Relaxed structures: Al0.75Ga0.25As/Al0.0625Ga0.9375As0.875Sb0.125 on GaAs(001)

Each layer is strained to the substrate's lattice, and an alloy is one quasirandom cell.

A superlattice of the two layers (Al21As44Ga27Sb4), relaxed in r2SCAN:
96
Lattice="7.9917 0 0 0 7.9917 0 0 0 34.3192" pbc="T T T"
Al 3.993 0.006 0.676
Ga 3.964 3.99 0.706
Al 7.988 0.101 0.765
Al 0.02 3.902 0.802
As 2.02 0.019 2.141
As 5.965 0.022 2.137
As 5.966 3.979 2.143
As 2.017 3.979 2.192
Al 5.988 5.997 3.539
Al 2.021 1.987 3.592
Al 5.965 1.999 3.576
Al 1.998 6.006 3.558
As 3.997 1.995 5.012
As 7.985 1.997 4.965
As 3.998 5.998 4.969
As 7.983 5.998 4.96
Al 7.989 0.002 6.381
Ga 3.996 4.004 6.402
Al 7.991 3.996 6.377
Ga 3.998 7.984 6.407
As 1.989 4.001 7.805
As 6.001 4.003 7.805
As 1.99 7.989 7.807
As 6 7.985 7.806
Al 1.999 2 9.213
Ga 5.991 1.997 9.212
Al 1.997 5.994 9.22
Al 5.991 5.995 9.222
As 0 1.994 10.629
As 3.996 1.99 10.631
As 3.997 6.002 10.631
As 7.988 6 10.626
Ga 4.006 3.996 12.036
Al 7.98 4 12.026
Al 7.99 7.989 12.048
Al 3.999 7.991 12.06
As 1.99 4 13.421
As 6.001 4.001 13.466
As 1.994 7.988 13.468
As 6 7.986 13.475
Al 1.986 2.023 14.842
Al 6.007 2 14.876
Al 2 5.968 14.861
Al 5.995 5.991 14.898
As 3.98 2.023 16.233
As 0.018 2.02 16.29
As 0.021 5.968 16.295
As 3.98 5.969 16.291
Ga 3.918 0.031 17.625
Ga 0.092 0 17.671
Ga 3.994 3.962 17.719
Ga 0.004 3.992 17.76
As 2.027 0.025 19.147
Sb 5.979 0.012 19.158
As 2.02 3.973 19.161
As 5.973 3.962 19.165
Al 2.103 5.996 20.522
Ga 2.005 2 20.625
Ga 5.89 5.894 20.622
Ga 5.995 2.073 20.709
As 0.02 2.019 22.093
As 3.982 2.011 22.089
Sb 0.017 5.986 22.066
As 3.967 5.978 22.09
Ga 3.997 0.004 23.505
Ga 3.983 3.99 23.522
Ga 7.988 0.085 23.572
Ga 0.013 3.924 23.594
As 2.011 0.014 24.958
As 5.98 0.016 24.96
As 2.013 3.983 24.96
As 5.98 3.982 24.959
Ga 2.01 2.012 26.369
Ga 5.984 1.999 26.387
Ga 2 5.981 26.354
Ga 5.995 5.994 26.371
As 0.014 2.012 27.784
As 3.984 2.016 27.774
As 0.016 5.978 27.784
As 3.984 5.978 27.784
Ga 3.923 0.019 29.14
Ga 0.086 -0.001 29.169
Ga 0.001 3.994 29.24
Ga 3.995 3.976 29.221
As 2.022 0.018 30.646
As 2.013 3.979 30.649
Sb 5.982 0.007 30.672
As 5.978 3.971 30.661
Al 2.093 5.991 32.025
Ga 2.004 2.004 32.111
Ga 5.899 5.889 32.136
Ga 5.994 2.083 32.205
As 0.025 2.021 33.587
As 3.975 2.014 33.583
Sb 0.023 5.979 33.588
As 3.961 5.978 33.59
